Relaxed structures: I4/mmm TiAl3(101) on R-3m B(11-20)

4 cells of TiAl3(101) on 2 of B(11-20), with [1-1-1] along [1-10-1]; the film is strained by +0.0% and −1.1% in the plane and +0.5% along its normal. The learned potential PET-MAD placed the film on the substrate, for up to three pairs of terminations. DFT then relaxed up to 6 Å on each side of the interface, with the rest of the substrate held and the rest of the film rigid, and the same atoms of each slab alone.

The interface (48 Al, 168 B and 16 Ti atoms), relaxed in r2SCAN+rVV10:
232
Lattice="5.0373 0 0 0.5575 14.0382 0 0 0 44.8" pbc="T T F"
B 0.835 3.04 7.122
B 4.486 3.967 7.115
B 1.114 10.059 7.122
B 4.765 10.986 7.115
B 4.484 2.414 7.641
B 0.832 4.593 7.643
B 4.763 9.433 7.641
B 1.11 11.612 7.643
B 1.855 3.441 8.436
B 3.467 3.571 8.434
B 2.133 10.46 8.436
B 3.746 10.59 8.434
B 0.917 1.841 8.471
B 4.403 5.17 8.467
B 1.196 8.861 8.471
B 4.682 12.19 8.467
B 1.769 0.564 9.313
B 4.357 2.305 9.315
B 0.964 4.705 9.319
B 3.55 6.45 9.316
B 2.048 7.583 9.313
B 4.636 9.324 9.315
B 1.242 11.724 9.319
B 3.829 13.469 9.316
B 3.358 1.127 9.93
B 0.875 2.989 9.865
B 4.447 4.022 9.859
B 1.964 5.889 9.928
B 3.636 8.146 9.93
B 1.154 10.008 9.865
B 4.725 11.041 9.859
B 2.243 12.908 9.928
B 0.84 0.085 10.816
B 1.862 1.534 10.816
B 3.457 5.478 10.818
B 4.479 6.931 10.819
B 1.119 7.104 10.816
B 2.14 8.554 10.816
B 3.736 12.497 10.818
B 4.758 13.95 10.819
B 3.372 1.17 11.688
B 1.945 5.848 11.685
B 3.651 8.189 11.688
B 2.224 12.867 11.685
B 0.859 2.991 11.813
B 4.457 4.028 11.813
B 1.138 10.01 11.813
B 4.736 11.047 11.813
B 1.799 0.519 12.251
B 3.517 6.5 12.251
B 2.078 7.538 12.251
B 3.796 13.519 12.251
B 4.334 2.331 12.385
B 0.982 4.688 12.385
B 4.613 9.35 12.385
B 1.261 11.707 12.385
B 0.823 1.96 13.256
B 1.828 3.44 13.256
B 3.488 3.58 13.256
B 4.494 5.06 13.256
B 1.101 8.979 13.256
B 2.107 10.459 13.256
B 3.766 10.599 13.256
B 4.772 12.079 13.256
B 4.334 2.331 14.127
B 0.982 4.688 14.127
B 4.613 9.35 14.127
B 1.261 11.707 14.127
B 1.799 0.519 14.261
B 3.517 6.5 14.261
B 2.078 7.538 14.261
B 3.796 13.519 14.261
B 0.859 2.991 14.699
B 4.457 4.028 14.699
B 1.138 10.01 14.699
B 4.736 11.047 14.699
B 3.361 1.179 14.833
B 1.955 5.84 14.833
B 3.64 8.198 14.833
B 2.234 12.86 14.833
B 0.83 0.07 15.704
B 1.836 1.55 15.704
B 3.481 5.469 15.704
B 4.487 6.949 15.704
B 1.108 7.089 15.704
B 2.114 8.569 15.704
B 3.759 12.488 15.704
B 4.765 13.968 15.704
B 3.361 1.179 16.575
B 1.955 5.84 16.575
B 3.64 8.198 16.575
B 2.234 12.86 16.575
B 0.859 2.991 16.709
B 4.457 4.028 16.709
B 1.138 10.01 16.709
B 4.736 11.047 16.709
B 1.799 0.519 17.147
B 3.517 6.5 17.147
B 2.078 7.538 17.147
B 3.796 13.519 17.147
B 4.334 2.331 17.281
B 0.982 4.688 17.281
B 4.613 9.35 17.281
B 1.261 11.707 17.281
B 0.823 1.96 18.152
B 1.828 3.44 18.152
B 3.488 3.58 18.152
B 4.494 5.06 18.152
B 1.101 8.979 18.152
B 2.107 10.459 18.152
B 3.766 10.599 18.152
B 4.772 12.079 18.152
B 4.334 2.331 19.023
B 0.982 4.688 19.023
B 4.613 9.35 19.023
B 1.261 11.707 19.023
B 1.799 0.519 19.157
B 3.517 6.5 19.157
B 2.078 7.538 19.157
B 3.796 13.519 19.157
B 0.865 2.992 19.607
B 4.459 4.024 19.603
B 1.142 10.011 19.585
B 4.732 11.044 19.59
B 1.953 5.842 19.712
B 3.639 8.184 19.69
B 3.37 1.185 19.768
B 2.217 12.87 19.756
B 0.831 0.091 20.636
B 1.854 1.552 20.636
B 3.471 5.46 20.577
B 4.484 6.944 20.559
B 1.108 7.087 20.565
B 2.123 8.557 20.563
B 3.734 12.511 20.612
B 4.76 13.967 20.637
B 3.628 8.171 21.416
B 1.952 5.867 21.451
B 1.124 10.006 21.535
B 4.717 11.018 21.534
B 2.215 12.888 21.533
B 3.381 1.167 21.562
B 4.47 4.025 21.629
B 0.885 3.024 21.668
B 3.522 6.479 22
B 2.045 7.562 22.035
B 1.782 0.587 22.145
B 4.619 9.298 22.072
B 3.808 13.459 22.131
B 0.996 4.739 22.175
B 1.228 11.696 22.183
B 4.364 2.335 22.309
B 4.471 5.155 22.941
B 1.148 8.852 22.886
B 3.733 10.503 22.929
B 2.071 10.402 22.984
B 4.682 12.092 22.975
B 0.931 1.969 23.076
B 1.84 3.564 23.109
B 3.496 3.63 23.136
B 4.641 9.131 23.76
B 0.894 4.924 23.923
B 1.1 11.565 23.92
B 4.504 2.431 24.083
Al 3.909 6.89 24.152
B 1.104 9.831 24.427
B 4.641 10.786 24.372
B 4.376 4.274 24.533
B 0.871 3.37 24.629
Al 3.631 0.531 25.003
Al 1.451 7.526 24.984
Al 2.805 11.511 25.198
Ti 1.087 1.51 25.717
Ti 2.445 5.061 25.701
Ti 3.953 8.774 25.893
Ti 5.325 12.214 25.976
Al 3.644 2.69 26.596
Al 4.966 6.159 26.671
Al 1.44 9.668 26.796
Al 2.828 13.297 26.92
Al 1.139 3.622 27.528
Al 4.755 0.244 27.645
Al 2.493 7.156 27.58
Al 3.931 10.733 27.727
Al 3.577 4.686 28.435
Al 2.243 1.279 28.521
Al 4.997 8.2 28.473
Al 1.393 11.742 28.544
Ti 4.722 2.272 29.348
Ti 1.042 5.712 29.304
Ti 2.477 9.23 29.364
Ti 3.903 12.79 29.39
Al 2.179 3.281 30.239
Al 3.562 6.748 30.217
Al 1.359 13.806 30.247
Al 4.986 10.265 30.256
Al 3.289 0.776 31.115
Al 4.688 4.286 31.115
Al 1.049 7.796 31.115
Al 2.448 11.305 31.115
Al 0.757 1.802 31.987
Al 2.156 5.312 31.987
Al 3.555 8.822 31.987
Al 4.954 12.331 31.987
Ti 3.263 2.826 32.863
Ti 4.662 6.335 32.863
Ti 1.023 9.845 32.863
Ti 2.422 13.355 32.863
Al 4.368 0.339 33.727
Al 0.73 3.848 33.727
Al 2.128 7.358 33.727
Al 3.527 10.867 33.727
Al 1.831 1.365 34.596
Al 3.23 4.874 34.596
Al 4.628 8.384 34.596
Al 0.99 11.893 34.596
Al 4.332 2.394 35.441
Al 0.693 5.903 35.441
Al 2.092 9.413 35.441
Al 3.49 12.922 35.441
Ti 1.809 3.412 36.363
Ti 3.208 6.922 36.363
Ti 4.607 10.431 36.363
Ti 0.968 13.941 36.363
Al 2.817 0.967 37.212
Al 4.216 4.476 37.212
Al 0.577 7.986 37.212
Al 1.976 11.495 37.212
Al 5.092 2.086 37.955
Al 1.453 5.595 37.955
Al 2.852 9.105 37.955
Al 4.25 12.614 37.955

The strained slab of I4/mmm TiAl3(101) alone (48 Al and 16 Ti atoms), relaxed in r2SCAN+rVV10:
64
Lattice="5.0373 0 0 0.5575 14.0382 0 0 0 25.92" pbc="T T F"
Al 3.842 0.492 6.47
Al 0.204 4.002 6.47
Al 1.602 7.511 6.47
Al 3.001 11.021 6.47
Ti 1.229 1.554 7.245
Ti 2.628 5.064 7.245
Ti 4.026 8.573 7.245
Ti 5.425 12.083 7.245
Al 3.741 2.569 8.118
Al 5.139 6.078 8.118
Al 1.501 9.588 8.118
Al 2.899 13.097 8.118
Al 4.866 0.08 9.025
Al 1.228 3.589 9.025
Al 2.626 7.099 9.025
Al 4.025 10.608 9.025
Al 2.325 1.109 9.909
Al 3.723 4.618 9.909
Al 5.122 8.128 9.909
Al 1.483 11.638 9.909
Ti 4.829 2.13 10.796
Ti 1.19 5.639 10.796
Ti 2.589 9.149 10.796
Ti 3.988 12.659 10.796
Al 2.297 3.149 11.668
Al 3.696 6.659 11.668
Al 5.095 10.168 11.668
Al 1.456 13.678 11.668
Al 3.399 0.669 12.549
Al 4.798 4.178 12.549
Al 1.159 7.688 12.549
Al 2.558 11.197 12.549
Al 0.867 1.695 13.422
Al 2.266 5.204 13.422
Al 3.665 8.714 13.422
Al 5.064 12.223 13.422
Ti 3.373 2.718 14.297
Ti 4.772 6.228 14.297
Ti 1.133 9.737 14.297
Ti 2.532 13.247 14.297
Al 4.478 0.231 15.161
Al 0.84 3.74 15.161
Al 2.238 7.25 15.161
Al 3.637 10.759 15.161
Al 1.941 1.257 16.03
Al 3.339 4.767 16.03
Al 4.738 8.276 16.03
Al 1.099 11.786 16.03
Al 4.442 2.286 16.876
Al 0.803 5.796 16.876
Al 2.202 9.305 16.876
Al 3.6 12.815 16.876
Ti 1.919 3.304 17.797
Ti 3.318 6.814 17.797
Ti 4.716 10.324 17.797
Ti 1.078 13.833 17.797
Al 2.927 0.859 18.646
Al 4.326 4.368 18.646
Al 0.687 7.878 18.646
Al 2.086 11.387 18.646
Al 0.164 1.978 19.39
Al 1.563 5.487 19.39
Al 2.962 8.997 19.39
Al 4.36 12.507 19.39

The interface (48 Al, 168 B and 16 Ti atoms), relaxed in r2SCAN+rVV10:
232
Lattice="5.0373 0 0 0.5575 14.0382 0 0 0 44.8" pbc="T T F"
B 0.835 3.04 7.063
B 4.486 3.967 7.056
B 1.114 10.059 7.063
B 4.765 10.986 7.056
B 4.484 2.414 7.582
B 0.832 4.593 7.584
B 4.763 9.433 7.582
B 1.11 11.612 7.584
B 0.917 1.841 8.412
B 1.855 3.441 8.377
B 3.467 3.571 8.375
B 4.403 5.17 8.408
B 1.196 8.861 8.412
B 2.133 10.46 8.377
B 3.746 10.59 8.375
B 4.682 12.19 8.408
B 1.769 0.564 9.254
B 4.357 2.305 9.256
B 0.964 4.705 9.26
B 3.55 6.45 9.257
B 2.048 7.583 9.254
B 4.636 9.324 9.256
B 1.242 11.724 9.26
B 3.829 13.469 9.257
B 0.875 2.989 9.806
B 4.447 4.022 9.8
B 1.154 10.008 9.806
B 4.725 11.041 9.8
B 3.358 1.127 9.871
B 1.964 5.889 9.869
B 3.636 8.146 9.871
B 2.243 12.908 9.869
B 0.84 0.085 10.757
B 1.862 1.534 10.757
B 3.457 5.478 10.759
B 4.479 6.931 10.761
B 1.119 7.104 10.757
B 2.14 8.554 10.757
B 3.736 12.497 10.759
B 4.758 13.95 10.761
B 3.372 1.17 11.629
B 1.945 5.848 11.626
B 3.651 8.189 11.629
B 2.224 12.867 11.626
B 0.859 2.991 11.754
B 4.457 4.028 11.754
B 1.138 10.01 11.754
B 4.736 11.047 11.754
B 1.799 0.519 12.192
B 3.517 6.5 12.192
B 2.078 7.538 12.192
B 3.796 13.519 12.192
B 4.334 2.331 12.326
B 0.982 4.688 12.326
B 4.613 9.35 12.326
B 1.261 11.707 12.326
B 0.823 1.96 13.197
B 1.828 3.44 13.197
B 3.488 3.58 13.197
B 4.494 5.06 13.197
B 1.101 8.979 13.197
B 2.107 10.459 13.197
B 3.766 10.599 13.197
B 4.772 12.079 13.197
B 4.334 2.331 14.068
B 0.982 4.688 14.068
B 4.613 9.35 14.068
B 1.261 11.707 14.068
B 1.799 0.519 14.202
B 3.517 6.5 14.202
B 2.078 7.538 14.202
B 3.796 13.519 14.202
B 0.859 2.991 14.64
B 4.457 4.028 14.64
B 1.138 10.01 14.64
B 4.736 11.047 14.64
B 3.361 1.179 14.774
B 1.955 5.84 14.774
B 3.64 8.198 14.774
B 2.234 12.86 14.774
B 0.83 0.07 15.645
B 1.836 1.55 15.645
B 3.481 5.469 15.645
B 4.487 6.949 15.645
B 1.108 7.089 15.645
B 2.114 8.569 15.645
B 3.759 12.488 15.645
B 4.765 13.968 15.645
B 3.361 1.179 16.516
B 1.955 5.84 16.516
B 3.64 8.198 16.516
B 2.234 12.86 16.516
B 0.859 2.991 16.65
B 4.457 4.028 16.65
B 1.138 10.01 16.65
B 4.736 11.047 16.65
B 1.799 0.519 17.088
B 3.517 6.5 17.088
B 2.078 7.538 17.088
B 3.796 13.519 17.088
B 4.334 2.331 17.222
B 0.982 4.688 17.222
B 4.613 9.35 17.222
B 1.261 11.707 17.222
B 0.823 1.96 18.093
B 1.828 3.44 18.093
B 3.488 3.58 18.093
B 4.494 5.06 18.093
B 1.101 8.979 18.093
B 2.107 10.459 18.093
B 3.766 10.599 18.093
B 4.772 12.079 18.093
B 4.334 2.331 18.964
B 0.982 4.688 18.964
B 4.613 9.35 18.964
B 1.261 11.707 18.964
B 1.799 0.519 19.098
B 3.517 6.5 19.098
B 2.078 7.538 19.098
B 3.796 13.519 19.098
B 0.855 2.992 19.532
B 4.452 4.023 19.532
B 1.141 10.012 19.538
B 4.736 11.046 19.541
B 1.95 5.853 19.648
B 3.362 1.181 19.696
B 3.645 8.194 19.672
B 2.237 12.86 19.669
B 0.838 0.062 20.538
B 3.458 5.471 20.52
B 4.49 6.946 20.53
B 1.115 7.09 20.539
B 2.138 8.558 20.547
B 3.774 12.485 20.534
B 1.831 1.534 20.558
B 4.769 13.96 20.55
B 1.945 5.846 21.385
B 3.657 8.172 21.428
B 2.258 12.857 21.423
B 3.36 1.146 21.466
B 0.827 2.985 21.523
B 4.427 3.996 21.499
B 1.183 9.992 21.532
B 4.789 11.006 21.538
B 1.783 0.521 22.017
B 3.527 6.463 21.993
B 2.069 7.574 22.041
B 3.868 13.451 22.035
B 0.96 4.69 22.056
B 4.65 9.31 22.128
B 1.308 11.691 22.114
B 4.309 2.322 22.168
B 4.439 5.112 22.836
B 1.209 8.916 22.925
B 4.778 12.086 22.931
B 0.826 1.98 22.954
B 1.8 3.464 22.967
B 3.461 3.606 22.988
B 2.182 10.484 22.981
B 3.827 10.556 22.984
B 0.897 4.776 23.776
B 4.775 9.348 23.902
B 1.264 11.72 23.884
Al 1.131 13.86 23.913
B 4.36 2.424 23.969
Al 2.751 6.02 24.128
B 4.371 4.253 24.43
B 1.27 10.017 24.392
B 4.826 10.983 24.397
B 0.923 3.107 24.462
Al 3.042 0.691 24.972
Al 4.918 7.528 25.023
Al 2.574 8.796 25.768
Al 1.087 5.142 25.911
Al 3.994 12.242 25.89
Al 0.132 1.747 25.98
Ti 5.106 9.81 26.446
Ti 1.631 13.334 26.459
Ti 2.458 2.812 26.604
Ti 3.659 6.024 26.607
Al 1.202 7.266 27.46
Al 2.62 10.786 27.525
Al 3.569 0.295 27.561
Al 4.891 3.713 27.689
Al 3.746 8.279 28.321
Al 5.203 11.814 28.332
Al 1.081 1.259 28.436
Al 2.349 4.734 28.456
Al 1.199 9.319 29.241
Al 3.475 2.287 29.333
Al 4.845 5.838 29.269
Al 2.645 12.823 29.26
Ti 2.319 6.845 30.105
Ti 3.728 10.342 30.101
Ti 5.146 13.85 30.134
Ti 0.93 3.317 30.183
Al 2.023 0.841 31.02
Al 3.422 4.351 31.02
Al 4.821 7.86 31.02
Al 1.182 11.37 31.02
Al 4.539 1.863 31.901
Al 0.9 5.372 31.901
Al 2.299 8.882 31.901
Al 3.698 12.391 31.901
Al 2.007 2.889 32.774
Al 3.406 6.398 32.774
Al 4.805 9.908 32.774
Al 1.166 13.417 32.774
Ti 3.113 0.401 33.632
Ti 4.512 3.91 33.632
Ti 0.873 7.42 33.632
Ti 2.272 10.929 33.632
Al 0.58 1.423 34.515
Al 1.979 4.933 34.515
Al 3.378 8.442 34.515
Al 4.776 11.952 34.515
Al 3.097 2.443 35.368
Al 4.496 5.952 35.368
Al 0.857 9.462 35.368
Al 2.256 12.971 35.368
Al 0.585 3.463 36.293
Al 1.983 6.973 36.293
Al 3.382 10.482 36.293
Al 4.781 13.992 36.293
Ti 1.678 0.978 37.127
Ti 3.077 4.487 37.127
Ti 4.476 7.997 37.127
Ti 0.837 11.506 37.127
Al 4.105 2.038 37.93
Al 0.466 5.548 37.93
Al 1.865 9.057 37.93
Al 3.264 12.567 37.93

The strained slab of I4/mmm TiAl3(101) alone (48 Al and 16 Ti atoms), relaxed in r2SCAN+rVV10:
64
Lattice="5.0373 0 0 0.5575 14.0382 0 0 0 25.92" pbc="T T F"
Al 2.885 0.419 6.504
Al 4.283 3.929 6.504
Al 0.645 7.439 6.504
Al 2.043 10.948 6.504
Al 0.108 1.549 7.226
Al 1.507 5.058 7.226
Al 2.905 8.568 7.226
Al 4.304 12.077 7.226
Ti 2.526 2.601 8.076
Ti 3.925 6.11 8.076
Ti 5.324 9.62 8.076
Ti 1.685 13.129 8.076
Al 3.641 0.109 9.016
Al 5.04 3.618 9.016
Al 1.401 7.128 9.016
Al 2.8 10.637 9.016
Al 1.119 1.131 9.857
Al 2.518 4.641 9.857
Al 3.917 8.151 9.857
Al 5.316 11.66 9.857
Al 3.597 2.167 10.739
Al 4.996 5.677 10.739
Al 1.357 9.186 10.739
Al 2.756 12.696 10.739
Ti 1.068 3.188 11.608
Ti 2.467 6.697 11.608
Ti 3.866 10.207 11.608
Ti 5.264 13.716 11.608
Al 2.168 0.703 12.486
Al 3.567 4.213 12.486
Al 4.965 7.722 12.486
Al 1.327 11.232 12.486
Al 4.683 1.725 13.366
Al 1.044 5.234 13.366
Al 2.443 8.744 13.366
Al 3.842 12.253 13.366
Al 2.152 2.751 14.239
Al 3.55 6.26 14.239
Al 4.949 9.77 14.239
Al 1.31 13.279 14.239
Ti 3.257 0.263 15.098
Ti 4.656 3.773 15.098
Ti 1.017 7.282 15.098
Ti 2.416 10.792 15.098
Al 0.725 1.285 15.981
Al 2.123 4.795 15.981
Al 3.522 8.305 15.981
Al 4.921 11.814 15.981
Al 3.241 2.305 16.833
Al 4.64 5.814 16.833
Al 1.001 9.324 16.833
Al 2.4 12.833 16.833
Al 0.729 3.325 17.758
Al 2.127 6.835 17.758
Al 3.526 10.345 17.758
Al 4.925 13.854 17.758
Ti 1.823 0.84 18.592
Ti 3.221 4.349 18.592
Ti 4.62 7.859 18.592
Ti 0.982 11.368 18.592
Al 4.249 1.901 19.395
Al 0.611 5.41 19.395
Al 2.009 8.92 19.395
Al 3.408 12.429 19.395
